Relaxed structures from a DFT study of these cases:
- HfCl4 adsorbed on θ-TaN(0001), with a full layer of NH in the places of the next N
- the reaction N-H* + HfCl4 → N-HfCl3* + HCl on θ-TaN(0001), with a full layer of NH in the places of the next N

They can include metastable forms and reference structures, such as a clean host or a free molecule. Learned potentials proposed many of the starting structures, and made any amorphous part.

A slab (Cl4H12HfN48Ta48), relaxed in r2SCAN+rVV10 with the first 36 atoms held:
113
Lattice="10.1499 0 0 -5.0749 8.79 0 0 0 30" pbc="T T F"
Ta 0 0 6
Ta 5.075 0 6
Ta 2.537 1.465 6
Ta 7.612 1.465 6
Ta 0 2.93 6
Ta 5.075 2.93 6
Ta -2.537 4.395 6
Ta 2.537 4.395 6
Ta 0 5.86 6
Ta 5.075 5.86 6
Ta -2.537 7.325 6
Ta 2.537 7.325 6
N 3.383 0 7.44
N 8.458 0 7.44
N 0.846 1.465 7.44
N 5.921 1.465 7.44
N -1.692 2.93 7.44
N 3.383 2.93 7.44
N 0.846 4.395 7.44
N 5.921 4.395 7.44
N -1.692 5.86 7.44
N 3.383 5.86 7.44
N -4.229 7.325 7.44
N 0.846 7.325 7.44
Ta 0 0 8.88
Ta 5.075 0 8.88
Ta 2.537 1.465 8.88
Ta 7.612 1.465 8.88
Ta 0 2.93 8.88
Ta 5.075 2.93 8.88
Ta -2.537 4.395 8.88
Ta 2.537 4.395 8.88
Ta 0 5.86 8.88
Ta 5.075 5.86 8.88
Ta -2.537 7.325 8.88
Ta 2.537 7.325 8.88
N 3.383 0 10.314
N 8.457 0 10.315
N 0.846 1.464 10.314
N 5.921 1.465 10.313
N -1.692 2.93 10.313
N 3.384 2.93 10.314
N 0.847 4.395 10.313
N 5.921 4.395 10.313
N -1.691 5.86 10.315
N 3.383 5.86 10.314
N -4.229 7.326 10.314
N 0.846 7.324 10.314
Ta 10.146 0.003 11.769
Ta 2.538 1.465 11.77
Ta 7.611 1.468 11.77
Ta 0 2.931 11.768
Ta 5.078 2.93 11.77
Ta -2.537 4.395 11.771
Ta 2.541 4.393 11.769
Ta 0.001 5.857 11.769
Ta 5.076 5.86 11.768
Ta -2.54 7.324 11.769
Ta 2.537 7.325 11.77
Ta -0.001 8.788 11.769
N 8.45 0.008 13.175
N 0.843 1.469 13.175
N 5.92 1.464 13.176
N -1.694 2.936 13.175
N 3.394 2.927 13.175
N 0.852 4.389 13.174
N 5.927 4.396 13.175
N -1.694 5.856 13.179
N 3.388 5.86 13.175
N 0.845 7.32 13.173
N 5.912 7.327 13.174
N -1.695 8.787 13.173
Ta 10.132 0.012 14.644
Ta 2.535 1.469 14.643
Ta 7.608 1.476 14.645
Ta -0.002 2.936 14.625
Ta 5.087 2.932 14.645
Ta 2.557 4.386 14.644
Ta 0.003 5.844 14.639
Ta 5.081 5.862 14.625
Ta -2.553 7.32 14.639
Ta 2.541 7.325 14.642
Ta -0.005 8.781 14.632
Ta -2.526 4.415 14.655
N 3.386 0.004 15.862
N 5.909 1.446 15.871
N 0.839 1.469 15.869
N 3.375 2.92 15.853
N 0.85 4.396 15.853
N -1.672 5.895 15.868
N 3.391 5.856 15.869
N -4.231 7.33 15.853
N 0.847 7.329 15.862
N 3.379 8.778 15.853
N 8.395 2.927 15.979
N 5.95 4.339 15.978
H -1.026 2.841 16.707
H 5.512 4.926 16.709
H 3.391 0.007 16.876
H 8.409 0.062 16.869
H 5.8 1.265 16.868
H 0.874 1.453 16.883
H 3.463 2.919 16.869
H 0.802 4.409 16.869
H 3.36 5.877 16.884
H -1.629 5.97 16.881
H -4.196 7.295 16.869
H 0.846 7.336 16.876
Hf 7.085 3.477 17.758
Cl 7.673 1.281 18.672
Cl 4.889 2.884 18.671
Cl -0.857 4.116 18.657
Cl 6.527 5.708 18.657

A slab (Cl4H12HfN48Ta48), relaxed in r2SCAN+rVV10 with the first 36 atoms held:
113
Lattice="10.1499 0 0 -5.0749 8.79 0 0 0 30" pbc="T T F"
Ta 0 0 6
Ta 5.075 0 6
Ta 2.537 1.465 6
Ta 7.612 1.465 6
Ta 0 2.93 6
Ta 5.075 2.93 6
Ta -2.537 4.395 6
Ta 2.537 4.395 6
Ta 0 5.86 6
Ta 5.075 5.86 6
Ta -2.537 7.325 6
Ta 2.537 7.325 6
N 3.383 0 7.44
N 8.458 0 7.44
N 0.846 1.465 7.44
N 5.921 1.465 7.44
N -1.692 2.93 7.44
N 3.383 2.93 7.44
N 0.846 4.395 7.44
N 5.921 4.395 7.44
N -1.692 5.86 7.44
N 3.383 5.86 7.44
N -4.229 7.325 7.44
N 0.846 7.325 7.44
Ta 0 0 8.88
Ta 5.075 0 8.88
Ta 2.537 1.465 8.88
Ta 7.612 1.465 8.88
Ta 0 2.93 8.88
Ta 5.075 2.93 8.88
Ta -2.537 4.395 8.88
Ta 2.537 4.395 8.88
Ta 0 5.86 8.88
Ta 5.075 5.86 8.88
Ta -2.537 7.325 8.88
Ta 2.537 7.325 8.88
N 3.383 0 10.314
N 8.458 0 10.314
N 0.846 1.465 10.314
N 5.92 1.464 10.313
N -1.692 2.93 10.314
N 3.383 2.93 10.314
N 0.847 4.395 10.314
N 5.921 4.395 10.313
N -1.692 5.86 10.313
N 3.384 5.86 10.314
N -4.229 7.325 10.313
N 0.846 7.326 10.314
Ta -0.001 0.002 11.769
Ta 2.537 1.465 11.77
Ta 7.609 1.466 11.768
Ta 0.001 2.933 11.769
Ta 5.076 2.93 11.768
Ta -2.537 4.395 11.771
Ta 2.541 4.397 11.769
Ta 0 5.86 11.768
Ta 5.078 5.861 11.77
Ta -2.539 7.322 11.77
Ta 2.538 7.326 11.77
Ta -0.004 8.787 11.769
N 8.454 0.004 13.173
N 0.845 1.47 13.173
N 5.912 1.463 13.174
N -1.694 2.934 13.179
N 3.389 2.93 13.175
N 0.852 4.402 13.174
N 5.927 4.395 13.175
N -1.694 5.855 13.175
N 3.394 5.863 13.175
N -4.23 7.327 13.176
N 0.843 7.321 13.175
N -1.699 8.782 13.175
Ta -0.005 0.009 14.632
Ta 2.54 1.465 14.642
Ta 7.597 1.471 14.639
Ta 0.003 2.946 14.639
Ta 5.081 2.929 14.625
Ta 2.557 4.404 14.644
Ta -0.002 5.854 14.625
Ta 5.087 5.86 14.645
Ta -2.542 7.315 14.645
Ta 2.537 7.322 14.642
Ta -0.017 8.778 14.644
Ta -2.526 4.376 14.655
N 3.379 0.013 15.852
N 0.848 1.462 15.862
N 5.918 1.46 15.853
N -1.672 2.896 15.867
N 3.391 2.934 15.869
N 0.851 4.394 15.853
N 3.374 5.87 15.853
N -4.241 7.345 15.872
N 0.839 7.32 15.869
N 3.385 8.787 15.862
N 5.949 4.451 15.978
N -1.755 5.863 15.978
H 5.511 3.866 16.709
H -1.027 5.948 16.708
H 0.847 1.455 16.876
H 5.952 1.495 16.869
H 8.52 2.82 16.881
H 3.361 2.911 16.884
H 0.803 4.381 16.869
H 3.46 5.869 16.869
H 0.872 7.335 16.883
H -4.346 7.529 16.868
H -1.739 8.729 16.869
H 3.39 8.784 16.876
Hf -3.066 5.312 17.759
Cl 6.535 3.079 18.656
Cl -0.856 4.679 18.657
Cl 4.888 5.898 18.672
Cl -2.483 7.51 18.671

A slab (Cl4H12HfN48Ta48), relaxed in r2SCAN+rVV10 with the first 36 atoms held:
113
Lattice="10.1499 0 0 -5.0749 8.79 0 0 0 30" pbc="T T F"
Ta 0 0 6
Ta 5.075 0 6
Ta 2.537 1.465 6
Ta 7.612 1.465 6
Ta 0 2.93 6
Ta 5.075 2.93 6
Ta -2.537 4.395 6
Ta 2.537 4.395 6
Ta 0 5.86 6
Ta 5.075 5.86 6
Ta -2.537 7.325 6
Ta 2.537 7.325 6
N 3.383 0 7.44
N 8.458 0 7.44
N 0.846 1.465 7.44
N 5.921 1.465 7.44
N -1.692 2.93 7.44
N 3.383 2.93 7.44
N 0.846 4.395 7.44
N 5.921 4.395 7.44
N -1.692 5.86 7.44
N 3.383 5.86 7.44
N -4.229 7.325 7.44
N 0.846 7.325 7.44
Ta 0 0 8.88
Ta 5.075 0 8.88
Ta 2.537 1.465 8.88
Ta 7.612 1.465 8.88
Ta 0 2.93 8.88
Ta 5.075 2.93 8.88
Ta -2.537 4.395 8.88
Ta 2.537 4.395 8.88
Ta 0 5.86 8.88
Ta 5.075 5.86 8.88
Ta -2.537 7.325 8.88
Ta 2.537 7.325 8.88
N 3.384 0 10.314
N 8.458 0.001 10.313
N 0.846 1.465 10.313
N 5.92 1.465 10.314
N -1.692 2.929 10.313
N 3.384 2.93 10.314
N 0.846 4.394 10.314
N 5.92 4.396 10.313
N -1.691 5.86 10.314
N 3.384 5.86 10.314
N -4.229 7.326 10.314
N 0.845 7.324 10.313
Ta -0.001 0.003 11.77
Ta 2.54 1.465 11.769
Ta 7.612 1.465 11.771
Ta -0.001 2.927 11.77
Ta 5.077 2.932 11.768
Ta -2.538 4.395 11.768
Ta 2.537 4.394 11.77
Ta -0.001 5.856 11.769
Ta 5.074 5.865 11.769
Ta -2.538 7.326 11.77
Ta 2.537 7.326 11.768
Ta 0.002 8.788 11.768
N 8.455 0.005 13.175
N 0.848 1.465 13.175
N 5.925 1.465 13.179
N 3.388 2.932 13.173
N 8.455 2.925 13.175
N 0.842 4.385 13.175
N 5.923 4.404 13.173
N -1.695 5.856 13.175
N 3.38 5.864 13.175
N -4.232 7.335 13.175
N 0.848 7.317 13.173
N -1.687 8.788 13.173
Ta 10.143 0.01 14.645
Ta 2.548 1.465 14.633
Ta -0.007 2.921 14.644
Ta 5.088 2.94 14.639
Ta 2.535 4.398 14.642
Ta 7.608 4.39 14.624
Ta -0.002 5.839 14.644
Ta 5.073 5.881 14.645
Ta -2.54 7.322 14.643
Ta 2.534 7.33 14.625
Ta 0.013 8.779 14.639
Ta 7.589 1.465 14.655
N 3.379 0 15.862
N 0.869 1.465 15.871
N 5.881 1.464 15.868
N 3.38 2.931 15.862
N 0.859 4.398 15.853
N 5.918 4.398 15.852
N -1.693 5.851 15.869
N 3.382 5.869 15.869
N -4.216 7.323 15.854
N 0.843 7.32 15.852
N 8.492 0.054 15.979
N -1.656 2.877 15.979
H -1.937 3.555 16.706
H 3.128 8.168 16.706
H 3.375 0.002 16.876
H 1.069 1.465 16.869
H 5.79 1.462 16.881
H 3.376 2.928 16.877
H 0.816 4.326 16.869
H 5.934 4.342 16.868
H 3.377 5.83 16.883
H -1.699 5.89 16.883
H -4.26 7.396 16.87
H 0.856 7.367 16.868
Hf 8.657 1.465 17.761
Cl 0.112 3.078 18.672
Cl 6.995 3.055 18.655
Cl -4.949 8.659 18.674
Cl 1.932 8.656 18.658

A slab (Cl4H12HfN48Ta48), relaxed in r2SCAN+rVV10 with the first 36 atoms held:
113
Lattice="10.1499 0 0 -5.0749 8.79 0 0 0 30" pbc="T T F"
Ta 0 0 6
Ta 5.075 0 6
Ta 2.537 1.465 6
Ta 7.612 1.465 6
Ta 0 2.93 6
Ta 5.075 2.93 6
Ta -2.537 4.395 6
Ta 2.537 4.395 6
Ta 0 5.86 6
Ta 5.075 5.86 6
Ta -2.537 7.325 6
Ta 2.537 7.325 6
N 3.383 0 7.44
N 8.458 0 7.44
N 0.846 1.465 7.44
N 5.921 1.465 7.44
N -1.692 2.93 7.44
N 3.383 2.93 7.44
N 0.846 4.395 7.44
N 5.921 4.395 7.44
N -1.692 5.86 7.44
N 3.383 5.86 7.44
N -4.229 7.325 7.44
N 0.846 7.325 7.44
Ta 0 0 8.88
Ta 5.075 0 8.88
Ta 2.537 1.465 8.88
Ta 7.612 1.465 8.88
Ta 0 2.93 8.88
Ta 5.075 2.93 8.88
Ta -2.537 4.395 8.88
Ta 2.537 4.395 8.88
Ta 0 5.86 8.88
Ta 5.075 5.86 8.88
Ta -2.537 7.325 8.88
Ta 2.537 7.325 8.88
N 3.384 0 10.314
N 8.459 0 10.314
N 0.846 1.466 10.315
N 5.92 1.464 10.314
N -1.692 2.931 10.313
N 3.383 2.93 10.314
N 0.846 4.395 10.313
N 5.921 4.395 10.314
N -1.692 5.859 10.313
N 3.384 5.86 10.314
N -4.229 7.326 10.313
N 0.846 7.324 10.314
Ta 0 0.005 11.77
Ta 2.538 1.466 11.77
Ta 7.612 1.466 11.768
Ta -0.002 2.933 11.77
Ta 5.077 2.928 11.769
Ta -2.538 4.395 11.771
Ta 2.54 4.395 11.769
Ta -0.001 5.857 11.77
Ta 5.077 5.862 11.768
Ta -2.538 7.325 11.768
Ta 2.538 7.324 11.77
Ta 0 8.786 11.769
N 8.456 0.005 13.175
N 0.843 1.476 13.175
N 5.923 1.456 13.174
N -1.695 2.936 13.176
N 3.388 2.928 13.173
N 0.848 4.395 13.176
N 5.925 4.395 13.179
N -1.695 5.855 13.175
N 3.388 5.862 13.173
N -4.227 7.334 13.173
N 0.843 7.314 13.175
N -1.694 8.786 13.174
Ta -0.001 0.022 14.645
Ta 2.536 1.461 14.643
Ta 7.609 1.47 14.626
Ta -0.008 2.94 14.646
Ta 5.088 2.919 14.639
Ta 2.548 4.395 14.632
Ta -0.008 5.851 14.644
Ta 5.087 5.871 14.638
Ta -2.541 7.321 14.625
Ta 2.536 7.329 14.642
Ta -0.001 8.768 14.644
Ta 7.589 4.396 14.656
N 8.458 0.009 15.87
N 0.858 1.463 15.854
N 5.917 1.46 15.853
N 3.378 2.931 15.861
N 0.87 4.396 15.87
N 5.879 4.395 15.867
N 3.378 5.859 15.861
N 0.859 7.327 15.852
N 5.918 7.328 15.852
N -1.692 8.782 15.869
N -1.656 2.985 15.981
N -1.657 5.808 15.979
H 8.209 2.307 16.708
H -1.938 6.487 16.706
H 3.378 0.03 16.883
H 0.816 1.539 16.87
H 5.928 1.503 16.87
H 3.372 2.935 16.876
H 1.073 4.394 16.868
H 5.788 4.393 16.881
H 3.372 5.853 16.875
H 0.815 7.249 16.868
H 5.931 7.269 16.867
H 3.378 8.759 16.884
Hf -1.491 4.399 17.761
Cl 0.13 2.808 18.675
Cl 7.013 2.797 18.66
Cl -3.152 5.989 18.656
Cl 0.111 6.019 18.669

A slab (Cl4H12HfN48Ta48), relaxed in r2SCAN+rVV10 with the first 36 atoms held:
113
Lattice="10.1499 0 0 -5.0749 8.79 0 0 0 30" pbc="T T F"
Ta 0 0 6
Ta 5.075 0 6
Ta 2.537 1.465 6
Ta 7.612 1.465 6
Ta 0 2.93 6
Ta 5.075 2.93 6
Ta -2.537 4.395 6
Ta 2.537 4.395 6
Ta 0 5.86 6
Ta 5.075 5.86 6
Ta -2.537 7.325 6
Ta 2.537 7.325 6
N 3.383 0 7.44
N 8.458 0 7.44
N 0.846 1.465 7.44
N 5.921 1.465 7.44
N -1.692 2.93 7.44
N 3.383 2.93 7.44
N 0.846 4.395 7.44
N 5.921 4.395 7.44
N -1.692 5.86 7.44
N 3.383 5.86 7.44
N -4.229 7.325 7.44
N 0.846 7.325 7.44
Ta 0 0 8.88
Ta 5.075 0 8.88
Ta 2.537 1.465 8.88
Ta 7.612 1.465 8.88
Ta 0 2.93 8.88
Ta 5.075 2.93 8.88
Ta -2.537 4.395 8.88
Ta 2.537 4.395 8.88
Ta 0 5.86 8.88
Ta 5.075 5.86 8.88
Ta -2.537 7.325 8.88
Ta 2.537 7.325 8.88
N 3.384 0 10.314
N 8.459 0 10.314
N 0.846 1.466 10.314
N 5.92 1.464 10.313
N -1.692 2.931 10.313
N 3.384 2.93 10.314
N 0.846 4.395 10.313
N 5.921 4.395 10.314
N -1.692 5.859 10.313
N 3.384 5.86 10.314
N -4.23 7.326 10.313
N 0.846 7.324 10.315
Ta 0 0.005 11.769
Ta 2.538 1.466 11.77
Ta 7.612 1.466 11.768
Ta -0.001 2.933 11.77
Ta 5.077 2.928 11.768
Ta -2.538 4.395 11.771
Ta 2.54 4.395 11.769
Ta -0.001 5.857 11.77
Ta 5.077 5.862 11.768
Ta -2.538 7.324 11.768
Ta 2.538 7.324 11.77
Ta 0 8.786 11.769
N 8.456 0.005 13.175
N 0.843 1.476 13.175
N 5.923 1.456 13.174
N -1.695 2.935 13.175
N 3.388 2.928 13.173
N 0.848 4.395 13.176
N 5.925 4.395 13.179
N -1.695 5.855 13.175
N 3.388 5.862 13.173
N -4.227 7.334 13.174
N 0.843 7.314 13.175
N -1.694 8.786 13.175
Ta -0.002 0.022 14.645
Ta 2.536 1.462 14.643
Ta 7.609 1.47 14.625
Ta -0.008 2.94 14.645
Ta 5.088 2.919 14.639
Ta 2.548 4.395 14.632
Ta -0.008 5.851 14.645
Ta 5.087 5.872 14.638
Ta -2.542 7.32 14.625
Ta 2.536 7.329 14.642
Ta -0.002 8.768 14.645
Ta 7.589 4.395 14.656
N 8.457 0.009 15.869
N 0.859 1.463 15.853
N 5.917 1.461 15.852
N 3.378 2.93 15.862
N 0.87 4.395 15.87
N 5.879 4.395 15.868
N 3.379 5.86 15.861
N -4.232 7.329 15.852
N 0.859 7.327 15.853
N -1.693 8.781 15.87
N -1.657 2.984 15.979
N -1.657 5.806 15.98
H 8.207 2.307 16.708
H -1.937 6.486 16.706
H 3.377 0.031 16.884
H 0.816 1.54 16.869
H 5.93 1.51 16.868
H 3.372 2.934 16.876
H 1.071 4.391 16.868
H 5.788 4.398 16.881
H 3.372 5.854 16.876
H 0.816 7.25 16.869
H 5.93 7.277 16.868
H 3.378 8.759 16.883
Hf -1.492 4.395 17.762
Cl 0.131 2.801 18.671
Cl 7.015 2.787 18.657
Cl -3.158 5.978 18.656
Cl 0.107 6.013 18.673

A slab (Cl3H11HfN48Ta48), relaxed in r2SCAN+rVV10 with the first 36 atoms held:
111
Lattice="10.1499 0 0 -5.0749 8.79 0 0 0 30" pbc="T T F"
Ta 0 0 6
Ta 5.075 0 6
Ta 2.537 1.465 6
Ta 7.612 1.465 6
Ta 0 2.93 6
Ta 5.075 2.93 6
Ta -2.537 4.395 6
Ta 2.537 4.395 6
Ta 0 5.86 6
Ta 5.075 5.86 6
Ta -2.537 7.325 6
Ta 2.537 7.325 6
N 3.383 0 7.44
N 8.458 0 7.44
N 0.846 1.465 7.44
N 5.921 1.465 7.44
N -1.692 2.93 7.44
N 3.383 2.93 7.44
N 0.846 4.395 7.44
N 5.921 4.395 7.44
N -1.692 5.86 7.44
N 3.383 5.86 7.44
N -4.229 7.325 7.44
N 0.846 7.325 7.44
Ta 0 0 8.88
Ta 5.075 0 8.88
Ta 2.537 1.465 8.88
Ta 7.612 1.465 8.88
Ta 0 2.93 8.88
Ta 5.075 2.93 8.88
Ta -2.537 4.395 8.88
Ta 2.537 4.395 8.88
Ta 0 5.86 8.88
Ta 5.075 5.86 8.88
Ta -2.537 7.325 8.88
Ta 2.537 7.325 8.88
N 3.383 0.001 10.315
N 8.459 0 10.314
N 0.846 1.465 10.316
N 5.92 1.465 10.313
N -1.691 2.929 10.312
N 3.382 2.929 10.314
N 0.846 4.394 10.312
N 5.919 4.395 10.314
N -1.692 5.86 10.312
N 3.384 5.861 10.313
N -4.229 7.326 10.315
N 0.847 7.326 10.313
Ta 0 0.001 11.773
Ta 2.536 1.465 11.773
Ta 7.612 1.465 11.769
Ta -0.001 2.931 11.771
Ta 5.076 2.929 11.768
Ta -2.537 4.395 11.765
Ta 2.538 4.395 11.769
Ta 0 5.859 11.764
Ta 5.079 5.862 11.77
Ta -2.538 7.326 11.772
Ta 2.538 7.324 11.768
Ta -0.003 8.788 11.77
N 8.455 0.003 13.175
N 0.84 1.475 13.184
N 5.922 1.461 13.175
N -1.692 2.933 13.175
N 3.383 2.934 13.175
N 0.844 4.397 13.175
N 5.927 4.397 13.169
N -1.689 5.856 13.16
N 3.387 5.857 13.175
N -4.221 7.326 13.181
N 0.842 7.321 13.169
N -1.697 8.784 13.181
Ta 10.14 0.012 14.648
Ta 2.532 1.48 14.648
Ta 7.614 1.468 14.63
Ta 5.076 2.93 14.635
Ta 2.534 4.395 14.63
Ta 7.608 4.398 14.64
Ta 0.001 5.866 14.64
Ta 5.086 5.861 14.639
Ta 2.538 7.324 14.635
Ta -0.006 8.782 14.639
Ta 0.003 2.925 14.652
Ta -2.517 7.29 14.665
N 5.886 4.385 15.843
N 0.871 7.351 15.843
N 3.384 0.014 15.866
N 8.458 0.009 15.869
N 0.856 1.447 15.866
N 5.92 1.47 15.864
N 3.376 2.935 15.869
N -1.689 5.855 15.885
N 3.379 5.863 15.864
N 5.908 7.331 15.866
N -1.686 2.971 15.971
N 0.808 4.41 15.971
H 8.218 2.44 16.812
H 1.392 4.359 16.811
H 0.815 1.517 16.882
H 5.887 1.465 16.877
H 3.402 2.909 16.882
H 5.932 4.394 16.86
H 3.399 5.888 16.877
H -4.209 7.318 16.88
H 0.84 7.315 16.86
H -1.697 8.77 16.88
H 3.391 8.764 16.882
Hf -0.975 4.62 17.412
Cl 0.081 2.773 18.688
Cl 7.164 4.517 18.737
Cl 0.129 6.303 18.737
